Relaxed point defects in CdAlSbTe (Pmn21)

Each is one defect in a periodic cell, named by the atoms that it adds and removes. Nearby atoms may have rearranged, and its site needn't be the most stable one. Unless it was free, the lattice is the bulk crystal's, which may come from another functional.

One interstitial Sb atom (Al12Cd12Sb13Te12, charge -3), relaxed in r2SCAN+rVV10:
49
Lattice="0 8.9657 -6.3547 0 8.9657 6.3547 13.2928 0 0" pbc="T T T"
Sb 6.318 8.634 -5.694
Sb 11.261 9.774 -5.074
Sb 2.283 10.046 -4.896
Sb 8.039 10.778 -3.908
Cd 10.569 11.935 -3.31
Al 2.311 8.002 -3.202
Al 11.216 7.956 -3.181
Al 6.913 8.341 -3.149
Cd 2.191 12.192 -3.109
Cd 6.514 12.59 -2.642
Sb 4.577 8.151 -1.769
Sb 0.112 8.008 -1.68
Sb 9.038 7.955 -1.587
Te 13.068 12.295 -1.595
Te 0.051 3.242 -1.464
Te 4.495 3.317 -1.436
Te 8.971 3.214 -1.277
Te 4.22 12.558 -1.128
Te 8.903 12.614 -0.903
Al 4.287 0.96 -0.281
Al 0.154 0.927 -0.126
Cd 13.28 5.749 -0.105
Cd 4.548 5.914 -0.131
Al 13.259 10.141 -0.101
Cd 0.015 14.723 -0.065
Al 4.426 10.146 -0.029
Al 8.905 10.13 -0.016
Al 8.809 0.904 0.061
Cd 8.966 5.752 0.076
Cd 8.729 15.119 0.429
Cd 4.742 15.218 0.371
Sb 6.668 9.94 1.427
Sb 2.16 10.104 1.365
Te 2.261 5.565 1.541
Sb 11.112 9.976 1.469
Te 6.647 5.695 1.737
Te 11.202 5.533 1.782
Te 2.252 14.713 1.758
Te 11.193 14.636 1.857
Te 6.766 14.505 2.352
Al 2.115 7.884 2.787
Al 11.106 7.849 3.059
Al 6.589 7.925 3.14
Cd 11.054 12.123 3.195
Cd 2.291 12.211 3.157
Cd 6.825 11.918 3.295
Sb 4.183 7.852 4.35
Sb 0.075 7.885 4.494
Sb 8.917 7.912 4.557

One interstitial Sb atom (Al12Cd12Sb13Te12, charge +2, atomic moments summing to 0.5 μB), relaxed in r2SCAN+rVV10:
49
Lattice="0 8.9657 -6.3547 0 8.9657 6.3547 13.2928 0 0" pbc="T T T"
Sb 2.216 10.013 -4.907
Sb 6.648 9.974 -4.934
Sb 11.075 9.97 -4.942
Al 2.215 7.942 -3.241
Al 6.645 7.943 -3.159
Al 11.075 7.945 -3.162
Cd 2.216 12.154 -3.189
Cd 6.5 12.095 -2.879
Cd 11.222 12.082 -2.874
Te 8.863 3.337 -1.685
Sb 0.019 8.009 -1.736
Sb 4.408 8.006 -1.733
Sb 8.861 8.059 -1.716
Te 0.015 3.396 -1.431
Te 4.422 3.394 -1.424
Te 0.122 12.318 -1.279
Te 4.309 12.32 -1.279
Te 8.861 12.321 -1.177
Al 8.859 1.038 -0.269
Al 0.041 1.143 -0.098
Al 4.391 1.14 -0.095
Cd 8.869 5.845 -0.114
Cd 0.049 5.858 -0.011
Cd 4.376 5.858 -0.003
Al 0.038 9.996 -0.001
Al 4.392 9.996 -0.002
Al 8.861 10.008 0.078
Cd 0.014 14.86 0.06
Cd 4.413 14.86 0.065
Cd 8.86 14.855 0.138
Sb 6.607 9.931 1.459
Sb 11.115 9.933 1.459
Sb 2.216 9.964 1.504
Sb 8.864 3.149 1.689
Te 6.621 5.603 1.748
Te 11.11 5.596 1.757
Te 2.21 5.676 1.804
Te 2.213 14.632 1.791
Te 6.62 14.674 1.798
Te 11.101 14.674 1.796
Al 6.628 7.895 3.138
Al 11.095 7.896 3.136
Cd 6.528 12.135 3.089
Cd 11.196 12.136 3.088
Al 2.216 7.937 3.188
Cd 2.221 12.141 3.176
Sb 8.862 7.858 4.574
Sb 4.446 7.988 4.653
Sb 13.279 7.991 4.651

One interstitial Sb atom (Al12Cd12Sb13Te12, charge -2, atomic moments summing to 0.4 μB), loosely relaxed in r2SCAN+rVV10:
49
Lattice="0 8.9657 -6.3547 0 8.9657 6.3547 13.2928 0 0" pbc="T T T"
Sb 6.687 8.59 -5.411
Sb 2.309 10.075 -4.899
Sb 11.068 10.064 -4.896
Al 2.282 8.007 -3.222
Al 11.104 8 -3.215
Cd 2.337 12.19 -3.114
Cd 11.041 12.184 -3.118
Al 6.695 7.853 -2.936
Cd 6.692 10.773 -2.493
Sb 0.049 8.051 -1.757
Sb 4.398 7.964 -1.595
Sb 8.986 7.953 -1.591
Te 4.325 3.43 -1.524
Te 9.069 3.421 -1.516
Te 0.051 3.391 -1.432
Te 0.039 12.382 -1.446
Te 4.518 12.431 -1.358
Te 8.863 12.43 -1.359
Al 0.045 10.115 -0.091
Cd 0.038 14.908 -0.074
Al 0.042 1.134 -0.021
Al 4.581 1.206 0.003
Al 8.793 1.195 0.007
Cd 0.048 5.882 -0.043
Al 4.455 10.144 -0.041
Al 8.928 10.142 -0.047
Cd 4.561 5.794 0.131
Cd 8.822 5.783 0.136
Cd 4.64 14.966 0.064
Cd 8.746 14.968 0.065
Sb 6.687 2.526 1.203
Sb 6.695 10.012 1.413
Sb 2.222 10.064 1.411
Sb 11.16 10.062 1.408
Te 2.261 14.763 1.676
Te 11.118 14.756 1.686
Te 2.22 5.686 1.763
Te 11.167 5.68 1.759
Te 6.688 5.672 1.97
Te 6.694 14.395 1.998
Cd 2.195 12.277 3.043
Al 2.245 7.996 3.058
Al 6.691 8.013 3.13
Al 11.136 7.991 3.053
Cd 11.2 12.266 3.051
Cd 6.702 11.946 3.368
Sb 0.043 8.094 4.571
Sb 4.417 8.108 4.569
Sb 8.967 8.105 4.567

Sb in place of one Cd atom (Al12Cd11Sb13Te12, charge +3), relaxed in r2SCAN+rVV10:
48
Lattice="0 8.9657 -6.3547 0 8.9657 6.3547 13.2928 0 0" pbc="T T T"
Sb 2.231 9.936 -4.86
Sb 6.644 9.925 -4.922
Sb 11.054 9.937 -4.861
Al 2.315 7.847 -3.208
Al 10.975 7.849 -3.208
Al 6.646 7.896 -3.234
Cd 6.644 12.058 -3.19
Cd 2.216 12.05 -3.118
Cd 11.067 12.055 -3.124
Sb -0.001 8.062 -1.761
Sb 4.469 7.976 -1.695
Sb 8.821 7.975 -1.693
Te 4.438 3.284 -1.354
Te 8.85 3.284 -1.356
Te 13.289 3.277 -1.412
Te 4.443 12.323 -1.445
Te 8.844 12.323 -1.444
Te 13.287 12.316 -1.42
Cd 4.544 5.789 -0.056
Cd 8.738 5.787 -0.055
Al 4.455 10.066 -0.063
Al 8.836 10.066 -0.062
Al 4.436 0.981 -0.046
Al 8.85 0.982 -0.048
Sb 13.286 5.752 0.025
Cd 4.473 14.762 0.031
Cd 8.815 14.764 0.03
Cd 13.29 14.813 0.021
Al 13.289 0.979 0.091
Al 13.291 10.114 0.065
Sb 2.248 10.025 1.447
Sb 6.645 10.013 1.443
Sb 11.042 10.027 1.448
Te 2.225 5.665 1.741
Te 11.054 5.667 1.743
Te 2.215 14.6 1.748
Te 11.071 14.602 1.747
Te 6.641 5.619 1.811
Te 6.644 14.578 1.805
Al 6.643 7.941 3.09
Al 2.216 8.019 3.149
Al 11.071 8.02 3.15
Cd 6.642 12.108 3.224
Cd 2.332 12.17 3.181
Cd 10.956 12.172 3.18
Sb 4.443 7.906 4.605
Sb 8.843 7.907 4.604
Sb 13.289 8.008 4.613

Cd in place of one Te atom (Al12Cd13Sb12Te11, charge +4), relaxed in r2SCAN+rVV10:
48
Lattice="0 8.9657 -6.3547 0 8.9657 6.3547 13.2928 0 0" pbc="T T T"
Sb 11.118 9.908 -5.021
Sb 2.269 9.915 -4.946
Sb 6.665 9.948 -4.907
Cd 10.653 12.161 -3.595
Cd 2.646 12.149 -3.46
Al 6.633 7.875 -3.279
Cd 6.439 12.129 -3.282
Al 2.349 7.892 -3.241
Al 11.069 8.096 -3.121
Sb 8.827 7.876 -1.779
Sb 0.079 7.976 -1.832
Sb 4.496 7.926 -1.721
Te 4.463 3.336 -1.395
Te 8.84 3.311 -1.412
Te 0.052 3.385 -1.423
Te 8.873 12.294 -1.414
Te 4.422 12.329 -1.347
Al 8.838 1.049 -0.062
Al 0.081 1.142 -0.065
Al 4.484 1.057 -0.085
Al 8.771 9.897 -0.111
Al 4.472 9.994 -0.108
Cd 4.467 5.798 0.015
Cd 8.892 5.779 0.001
Cd 0.064 5.851 -0.033
Cd 4.478 14.849 -0.011
Cd 8.788 14.903 0.072
Al 0.079 9.524 0.229
Cd 11.1 12.314 0.297
Cd 0.097 15.282 0.325
Sb 6.637 9.988 1.438
Sb 11.013 9.793 1.47
Sb 2.314 10.02 1.465
Te 6.695 5.622 1.738
Te 2.224 5.687 1.746
Te 11.148 5.727 1.73
Te 2.314 14.567 1.777
Te 6.63 14.552 1.77
Te 11.077 14.646 1.841
Al 6.639 7.896 3.048
Al 2.321 7.927 3.126
Cd 2.274 12.12 3.24
Cd 6.631 12.094 3.198
Al 11.091 7.773 3.383
Cd 11.092 11.986 3.369
Sb 4.503 7.975 4.603
Sb 8.79 7.978 4.608
Sb 0.104 8.054 4.599

Cd in place of one Te atom (Al12Cd13Sb12Te11, charge -2), relaxed in r2SCAN+rVV10:
48
Lattice="0 8.9657 -6.3547 0 8.9657 6.3547 13.2928 0 0" pbc="T T T"
Sb 6.648 9.949 -4.928
Sb 2.227 9.964 -4.938
Sb 11.087 10.032 -4.873
Al 2.22 7.868 -3.275
Al 11.077 7.893 -3.265
Cd 6.672 12.175 -3.297
Al 6.646 7.918 -3.174
Cd 2.095 11.401 -2.544
Cd 11.314 11.385 -2.375
Sb 0.008 7.785 -1.766
Sb 4.4 7.984 -1.7
Sb 8.889 7.987 -1.695
Te 4.384 3.348 -1.43
Te 8.904 3.342 -1.425
Te 13.291 3.438 -1.403
Te 4.566 12.296 -1.427
Te 8.781 12.296 -1.427
Cd 0.149 12.824 -1.3
Al 13.287 10.197 -0.676
Al 4.429 1.05 -0.079
Cd 4.357 14.799 -0.052
Al 8.89 1.061 -0.041
Al 13.283 1.167 -0.046
Al 4.43 10.065 0
Al 8.851 10.063 0.01
Cd 8.87 14.793 -0.044
Cd 13.203 15.082 -0.004
Cd 4.247 5.838 0.077
Cd 9.056 5.832 0.074
Cd 13.28 5.836 0.217
Sb 2.057 9.991 1.263
Sb 11.216 9.964 1.28
Sb 6.639 9.98 1.505
Te 6.652 5.687 1.66
Te 2.182 14.587 1.723
Te 6.616 14.655 1.73
Te 11.028 14.592 1.761
Te 2.187 5.495 1.977
Te 11.099 5.481 1.989
Al 2.161 7.942 3.014
Al 11.097 7.928 3.018
Al 6.65 7.899 3.147
Cd 2.16 12.045 3.122
Cd 11.127 12.021 3.129
Cd 6.645 12.179 3.197
Sb 4.382 7.991 4.552
Sb 8.903 7.998 4.585
Sb 13.273 8.181 4.558

Cd in place of one Te atom (Al12Cd13Sb12Te11, charge -4), loosely relaxed in r2SCAN+rVV10:
48
Lattice="0 8.9657 -6.3547 0 8.9657 6.3547 13.2928 0 0" pbc="T T T"
Sb 11.051 9.948 -4.962
Sb 6.601 10.028 -4.92
Sb 2.185 10.233 -4.754
Cd 12.033 12.14 -3.464
Al 2.188 8.046 -3.247
Al 6.624 7.972 -3.232
Al 11.082 7.953 -3.189
Cd 6.57 12.034 -2.91
Cd 1.173 12.089 -2.048
Sb 0.01 7.965 -1.684
Sb 4.412 8.019 -1.716
Sb 8.834 8.025 -1.72
Te 4.141 12.275 -1.515
Te 9.024 12.27 -1.515
Te 4.41 3.307 -1.378
Te 8.902 3.301 -1.426
Te 13.274 3.301 -1.378
Cd 11.956 12.424 -0.68
Cd 0.504 14.436 -0.481
Al 0.122 10.215 -0.225
Al 8.837 0.992 -0.057
Al 0.056 0.973 -0.019
Al 4.31 0.996 0.009
Cd 0.059 5.824 0.039
Cd 8.785 5.842 -0.016
Cd 4.306 5.863 0.039
Al 4.418 10.105 -0.031
Al 8.937 10.085 -0.002
Cd 4.423 14.677 0.002
Cd 8.961 14.67 0.061
Sb 2.217 9.948 1.475
Sb 11.185 9.891 1.474
Sb 6.666 9.996 1.452
Te 11.014 5.67 1.695
Te 11.246 14.7 1.748
Te 6.586 5.58 1.772
Te 6.67 14.613 1.79
Te 2.247 14.685 1.843
Te 2.204 5.503 1.859
Al 2.208 7.853 3.071
Al 6.613 7.879 3.105
Cd 11.127 12.164 3.081
Al 11.059 7.874 3.183
Cd 2.19 12.133 3.182
Cd 6.631 12.121 3.231
Sb 0.034 7.944 4.621
Sb 4.405 7.917 4.631
Sb 8.805 7.872 4.644

Cd in place of one Te atom (Al12Cd13Sb12Te11, charge -3, atomic moments summing to 0.4 μB), loosely relaxed in r2SCAN+rVV10:
48
Lattice="0 8.9657 -6.3547 0 8.9657 6.3547 13.2928 0 0" pbc="T T T"
Sb 11.083 9.917 -4.949
Sb 6.607 10.009 -4.908
Sb 2.157 10.251 -4.697
Al 2.189 8.012 -3.254
Al 6.625 7.95 -3.212
Al 11.089 7.892 -3.203
Cd 11.501 12.031 -3.196
Cd 6.509 12.105 -3.047
Cd 1.208 12 -2.054
Sb 0.01 7.863 -1.701
Sb 4.404 7.998 -1.711
Sb 8.853 7.989 -1.719
Te 4.194 12.283 -1.498
Te 8.858 12.281 -1.512
Te 4.406 3.32 -1.389
Te 8.912 3.313 -1.416
Te 13.289 3.305 -1.401
Cd 0.63 14.462 -0.66
Cd 12.024 12.469 -0.567
Al 0.169 10.124 -0.316
Al 0.079 1.023 -0.008
Al 4.301 1.047 0.044
Al 8.843 1.02 -0.041
Cd 4.287 5.847 0.049
Cd 8.857 5.831 0.026
Al 4.448 10.097 -0.043
Al 8.918 10.071 -0.03
Cd 4.446 14.696 0.002
Cd 8.967 14.71 0.038
Cd 0.08 5.774 0.085
Sb 11.212 9.93 1.385
Sb 2.231 9.959 1.436
Sb 6.676 9.999 1.459
Te 11.264 14.652 1.697
Te 6.597 5.64 1.758
Te 11.07 5.637 1.778
Te 6.688 14.621 1.776
Te 2.227 14.683 1.785
Te 2.208 5.499 1.916
Al 2.221 7.886 3.068
Al 6.612 7.916 3.142
Cd 2.2 12.145 3.145
Cd 11.121 12.145 3.089
Al 11.097 7.917 3.156
Cd 6.643 12.136 3.228
Sb 8.846 7.923 4.63
Sb 0.047 8.01 4.615
Sb 4.392 7.96 4.662

Cd in place of one Sb atom (Al12Cd13Sb11Te12, charge +1), relaxed in r2SCAN+rVV10:
48
Lattice="0 8.9657 -6.3547 0 8.9657 6.3547 13.2928 0 0" pbc="T T T"
Sb 2.057 9.799 -5.102
Sb 6.546 9.998 -4.872
Sb 10.9 10.085 -4.833
Cd 2.209 11.974 -3.329
Al 2.182 7.883 -3.239
Al 6.65 7.926 -3.211
Al 11.076 7.998 -3.203
Cd 10.997 12.297 -3.157
Cd 6.556 12.135 -3.133
Sb 4.41 7.967 -1.758
Sb 13.282 7.932 -1.721
Sb 8.874 7.958 -1.709
Te 13.242 3.371 -1.456
Te 0.026 12.186 -1.502
Te 4.466 3.245 -1.437
Te 8.888 3.436 -1.372
Te 4.305 12.208 -1.415
Te 8.801 12.326 -1.406
Al 4.389 0.974 -0.086
Al 12.992 1.17 -0.052
Cd 4.547 5.765 -0.105
Al 8.86 10.04 -0.06
Al 8.726 1.158 -0.027
Al 0.034 9.962 0.001
Al 4.385 9.963 0.002
Cd 4.558 14.698 -0.034
Cd 8.826 14.825 -0.032
Cd -0.001 5.827 0.084
Cd 8.994 5.896 0.146
Cd 0.193 14.382 0.193
Sb 6.648 9.99 1.418
Sb 11.08 10.093 1.449
Te 2.337 5.483 1.636
Sb 2.193 9.78 1.565
Te 11.124 14.766 1.636
Te 6.686 5.628 1.754
Te 2.391 14.531 1.822
Te 6.699 14.598 1.803
Te 11.2 5.915 2.002
Al 6.675 7.923 3.06
Cd 11.022 12.288 3.118
Al 2.367 7.59 3.211
Cd 2.23 11.983 3.222
Cd 6.702 12.099 3.193
Al 10.997 8.276 3.387
Cd 0.143 7.965 4.5
Sb 4.564 7.881 4.615
Sb 8.746 8.061 4.682

Cd in place of one Sb atom (Al12Cd13Sb11Te12, charge +3), relaxed in r2SCAN+rVV10:
48
Lattice="0 8.9657 -6.3547 0 8.9657 6.3547 13.2928 0 0" pbc="T T T"
Sb 2.256 9.938 -4.957
Sb 11.035 9.938 -4.954
Sb 6.645 9.962 -4.87
Al 2.234 7.946 -3.203
Al 6.645 7.914 -3.194
Al 11.057 7.943 -3.204
Cd 2.288 12.072 -3.19
Cd 11.001 12.07 -3.187
Cd 6.644 12.096 -3.144
Sb -0.001 7.949 -1.778
Sb 4.425 7.949 -1.703
Sb 8.865 7.945 -1.703
Te 13.291 12.247 -1.515
Te 0.003 3.404 -1.423
Te 4.481 3.361 -1.369
Te 8.822 3.36 -1.368
Te 4.426 12.268 -1.402
Te 8.862 12.269 -1.401
Al 13.291 9.992 -0.118
Al 4.484 1.094 -0.046
Al 8.807 1.095 -0.043
Cd 13.289 5.91 0.037
Al 4.484 10.003 -0.043
Al 8.8 10.002 -0.048
Cd 4.517 14.733 -0.048
Cd 8.777 14.735 -0.048
Al -0.001 1.242 0.074
Cd 4.457 5.826 0.053
Cd 8.838 5.824 0.054
Cd 0.001 14.14 0.498
Sb 2.181 10.087 1.445
Sb 11.104 10.081 1.439
Sb 6.644 9.99 1.497
Te 2.177 5.634 1.802
Te 6.647 5.622 1.813
Te 11.112 5.633 1.806
Te 2.353 14.644 1.778
Te 6.646 14.617 1.781
Te 10.941 14.64 1.778
Al 2.585 7.926 2.919
Al 10.71 7.926 2.923
Al 6.648 7.906 3.114
Cd 6.653 12.16 3.189
Cd 2.306 12.203 3.261
Cd 10.995 12.197 3.257
Cd 13.283 9.121 3.749
Sb 4.5 7.978 4.678
Sb 8.793 7.981 4.679

Cd in place of one Sb atom (Al12Cd13Sb11Te12, charge +5), relaxed in r2SCAN+rVV10:
48
Lattice="0 8.9657 -6.3547 0 8.9657 6.3547 13.2928 0 0" pbc="T T T"
Sb 2.32 9.895 -4.901
Sb 6.648 9.89 -4.884
Sb 10.967 9.891 -4.904
Cd 6.653 12.078 -3.257
Al 2.262 7.894 -3.174
Al 6.648 7.88 -3.174
Al 11.029 7.892 -3.171
Cd 2.318 11.971 -3.07
Cd 10.956 11.972 -3.077
Sb 0 7.914 -1.813
Sb 4.439 7.924 -1.675
Sb 8.853 7.932 -1.672
Te 13.283 12.254 -1.486
Te 0.01 3.407 -1.354
Te 4.516 12.282 -1.408
Te 8.778 12.278 -1.395
Te 8.767 3.345 -1.345
Te 4.531 3.358 -1.328
Al 0.002 9.961 -0.186
Al 4.501 1.085 -0.057
Al 8.789 1.078 -0.065
Al 4.661 10.028 -0.119
Al 8.665 10.028 -0.097
Cd 4.522 14.714 -0.015
Cd 8.773 14.71 -0.007
Cd 4.433 5.819 0.078
Cd 8.823 5.803 0.053
Cd 13.282 6.064 0.156
Al 13.29 1.506 0.469
Cd 13.287 14.153 0.522
Sb 2.261 9.997 1.369
Sb 11.057 9.986 1.395
Sb 6.651 9.953 1.597
Te 2.172 5.51 1.816
Te 11.086 5.496 1.796
Te 6.638 5.612 1.798
Te 2.355 14.607 1.788
Te 6.644 14.611 1.791
Te 10.934 14.601 1.799
Al 2.77 7.805 2.77
Al 10.516 7.789 2.773
Cd 0.028 10.321 3.059
Al 6.637 7.834 3.176
Cd 2.465 12.195 3.248
Cd 6.642 12.185 3.169
Cd 10.865 12.188 3.269
Sb 4.469 7.944 4.705
Sb 8.808 7.932 4.703

Cd in place of one Sb atom (Al12Cd13Sb11Te12, charge +4, atomic moments summing to 0.4 μB), relaxed in r2SCAN+rVV10:
48
Lattice="0 8.9657 -6.3547 0 8.9657 6.3547 13.2928 0 0" pbc="T T T"
Sb 11.015 9.915 -4.956
Sb 2.281 9.926 -4.948
Sb 6.65 9.938 -4.874
Al 2.244 7.938 -3.196
Al 6.649 7.904 -3.188
Al 11.05 7.93 -3.198
Cd 2.294 12.043 -3.16
Cd 10.988 12.025 -3.16
Cd 6.646 12.085 -3.175
Sb 0 7.949 -1.792
Sb 4.431 7.938 -1.694
Sb 8.865 7.935 -1.691
Te 13.287 12.257 -1.511
Te 0.006 3.424 -1.431
Te 4.488 3.356 -1.357
Te 8.804 3.352 -1.363
Te 8.841 12.245 -1.384
Te 4.447 12.254 -1.391
Al 4.497 1.09 -0.052
Al 8.797 1.087 -0.058
Al 0.005 9.994 -0.144
Al 4.557 9.994 -0.055
Al 8.753 9.987 -0.044
Cd 4.524 14.715 -0.038
Cd 8.775 14.707 -0.036
Cd 4.439 5.819 0.056
Cd 8.833 5.811 0.055
Cd 13.284 5.961 0.066
Al 0.004 1.342 0.179
Cd 0.003 14.148 0.509
Sb 2.191 10.078 1.44
Sb 11.123 10.064 1.456
Sb 6.65 9.975 1.557
Te 2.171 5.598 1.806
Te 6.637 5.604 1.804
Te 11.105 5.579 1.8
Te 2.36 14.645 1.776
Te 6.648 14.617 1.785
Te 10.937 14.634 1.778
Al 10.61 7.871 2.847
Al 2.646 7.89 2.867
Al 6.638 7.861 3.131
Cd 6.643 12.181 3.193
Cd 2.351 12.223 3.254
Cd 10.951 12.215 3.263
Cd 0.023 9.559 3.559
Sb 4.487 7.96 4.69
Sb 8.79 7.951 4.689

Al in place of one Te atom (Al13Cd12Sb12Te11, charge +3), relaxed in r2SCAN+rVV10:
48
Lattice="0 8.9657 -6.3547 0 8.9657 6.3547 13.2928 0 0" pbc="T T T"
Sb 11.136 9.895 -4.962
Sb 2.26 9.923 -4.935
Sb 6.695 9.967 -4.883
Cd 10.843 12.146 -3.471
Cd 2.671 12.152 -3.438
Al 2.277 7.889 -3.239
Al 6.649 7.892 -3.241
Al 11.093 7.94 -3.182
Cd 6.622 12.132 -3.191
Sb 8.861 7.886 -1.757
Sb 0.043 7.969 -1.777
Sb 4.46 7.92 -1.736
Te 0.049 3.341 -1.415
Te 4.485 3.335 -1.392
Te 8.863 3.32 -1.413
Te 4.486 12.321 -1.348
Te 9.036 12.303 -1.292
Al 11.719 12.301 -0.189
Al 0.065 1.081 -0.064
Al 4.496 1.062 -0.053
Al 8.812 9.915 -0.072
Al 4.439 9.985 -0.1
Al 8.876 1.072 -0.039
Cd 0.06 5.818 -0.017
Cd 4.493 5.8 0.029
Cd 8.891 5.776 0.016
Cd 4.419 14.849 0
Al 0.008 9.789 0.105
Cd 0.009 14.928 0.093
Cd 8.75 14.905 0.051
Sb 2.258 10.047 1.445
Sb 6.627 9.976 1.426
Sb 11.013 9.93 1.482
Te 2.217 14.569 1.745
Te 6.71 5.63 1.783
Te 2.239 5.691 1.756
Te 11.143 5.705 1.756
Te 6.594 14.58 1.774
Te 11.016 14.56 1.771
Al 6.651 7.919 3.091
Al 2.275 7.953 3.122
Cd 2.287 12.14 3.239
Cd 6.658 12.097 3.181
Al 11.085 7.871 3.259
Cd 11.102 12.089 3.286
Sb 0.058 7.984 4.602
Sb 4.475 7.99 4.607
Sb 8.828 8.004 4.62

Al in place of one Te atom (Al13Cd12Sb12Te11, charge +5), relaxed in r2SCAN+rVV10:
48
Lattice="0 8.9657 -6.3547 0 8.9657 6.3547 13.2928 0 0" pbc="T T T"
Sb 11.145 9.903 -5.037
Sb 2.308 9.9 -4.937
Sb 6.686 9.952 -4.905
Cd 10.779 12.186 -3.6
Cd 2.625 12.134 -3.442
Al 2.375 7.861 -3.266
Al 6.625 7.871 -3.295
Cd 6.353 12.136 -3.317
Al 11.071 8.144 -3.093
Sb 0.098 7.915 -1.859
Sb 8.825 7.841 -1.802
Sb 4.505 7.894 -1.726
Te 4.49 3.337 -1.405
Te 8.849 3.328 -1.424
Te 0.15 3.364 -1.397
Te 8.94 12.304 -1.397
Te 4.412 12.333 -1.341
Al 4.503 9.984 -0.151
Al 0.134 1.111 -0.054
Al 4.509 1.064 -0.092
Al 8.852 1.083 -0.054
Al 8.762 9.847 -0.129
Cd 0.104 5.832 -0.016
Cd 4.51 5.781 0.025
Cd 8.919 5.777 0.009
Cd 4.514 14.853 -0.013
Cd 8.757 15.024 0.045
Al 0.174 9.569 0.126
Cd 0.208 15.207 0.169
Al 10.551 12.338 0.606
Sb 11.089 9.884 1.38
Sb 2.369 9.999 1.441
Sb 6.647 9.982 1.423
Te 2.261 5.668 1.745
Te 11.17 5.771 1.724
Te 11.167 14.557 1.728
Te 6.736 5.62 1.75
Te 2.336 14.541 1.751
Te 6.664 14.541 1.764
Al 6.631 7.899 3.042
Al 2.35 7.913 3.105
Cd 2.324 12.099 3.202
Cd 6.64 12.077 3.187
Al 11.09 7.84 3.352
Cd 11.17 11.971 3.493
Sb 0.116 8.083 4.547
Sb 4.512 7.978 4.605
Sb 8.798 8.056 4.571

Al in place of one Te atom (Al13Cd12Sb12Te11, charge +2, atomic moments summing to 0.4 μB), relaxed in r2SCAN+rVV10:
48
Lattice="0 8.9657 -6.3547 0 8.9657 6.3547 13.2928 0 0" pbc="T T T"
Sb 11.122 9.858 -4.954
Sb 2.242 9.926 -4.898
Sb 6.689 9.98 -4.87
Cd 10.81 12.166 -3.591
Cd 2.712 12.156 -3.408
Al 2.235 7.859 -3.236
Al 6.636 7.908 -3.213
Cd 6.751 12.139 -3.153
Al 11.067 7.934 -3.13
Sb 0.027 7.892 -1.75
Sb 4.431 7.923 -1.725
Sb 8.835 7.958 -1.709
Te 0.023 3.297 -1.418
Te 4.436 3.336 -1.386
Te 8.856 3.322 -1.389
Te 4.561 12.313 -1.341
Te 9.181 12.31 -1.258
Al 12.032 12.215 -0.522
Al 0.055 1.05 -0.052
Al 13.283 9.885 -0.059
Al 4.417 9.985 -0.061
Al 4.473 1.066 -0.032
Al 8.868 1.052 -0.042
Cd 0.064 5.753 -0.011
Cd 4.48 5.801 0.041
Cd 8.874 5.804 0.007
Al 8.847 9.952 0.014
Cd 13.15 14.689 -0.048
Cd 4.375 14.841 0.022
Cd 8.809 14.894 0.098
Sb 2.196 10.04 1.426
Sb 6.618 10 1.456
Sb 11.079 9.961 1.495
Te 11.133 5.75 1.749
Te 2.122 14.581 1.692
Te 6.704 5.643 1.802
Te 2.233 5.69 1.787
Te 6.584 14.605 1.777
Te 11.007 14.639 1.861
Al 6.658 7.938 3.121
Al 2.249 7.977 3.133
Cd 6.636 12.131 3.212
Cd 11.069 12.135 3.244
Cd 2.254 12.162 3.193
Al 11.122 7.93 3.26
Sb 4.461 7.992 4.62
Sb 8.852 7.978 4.627
Sb 0.065 7.931 4.659

Al in place of one Te atom (Al13Cd12Sb12Te11, charge +4, atomic moments summing to 0.4 μB), relaxed in r2SCAN+rVV10:
48
Lattice="0 8.9657 -6.3547 0 8.9657 6.3547 13.2928 0 0" pbc="T T T"
Sb 11.137 9.863 -5.026
Sb 2.276 9.928 -4.938
Sb 6.694 9.952 -4.895
Cd 10.769 12.13 -3.584
Cd 2.673 12.16 -3.448
Al 6.641 7.882 -3.259
Al 2.328 7.903 -3.236
Al 11.097 7.997 -3.166
Cd 6.521 12.129 -3.249
Sb 8.858 7.863 -1.785
Sb 0.068 7.985 -1.807
Sb 4.487 7.923 -1.721
Te 4.485 3.337 -1.401
Te 8.837 3.317 -1.407
Te 0.066 3.376 -1.42
Te 4.473 12.335 -1.348
Te 9.064 12.29 -1.317
Al 0.095 1.122 -0.072
Al 4.5 1.071 -0.067
Al 8.859 1.056 -0.06
Al 8.8 9.877 -0.089
Al 4.456 9.997 -0.114
Cd 0.089 5.85 -0.028
Cd 4.495 5.793 0.02
Cd 8.897 5.779 0.01
Cd 4.449 14.862 -0.014
Cd 8.741 14.919 0.044
Al 0.02 9.73 0.131
Al 11.361 12.243 0.143
Cd 0.115 15.173 0.218
Sb 2.277 10.049 1.428
Sb 6.633 9.978 1.42
Sb 11.002 9.867 1.507
Te 2.247 5.695 1.747
Te 11.161 5.71 1.727
Te 11.067 14.511 1.726
Te 6.716 5.623 1.763
Te 2.291 14.572 1.781
Te 6.61 14.568 1.767
Al 6.633 7.906 3.058
Al 2.311 7.955 3.098
Cd 2.291 12.119 3.236
Cd 6.645 12.092 3.177
Al 11.092 7.784 3.342
Cd 11.092 12.037 3.372
Sb 0.099 8.045 4.578
Sb 4.487 7.998 4.602
Sb 8.798 8.001 4.594
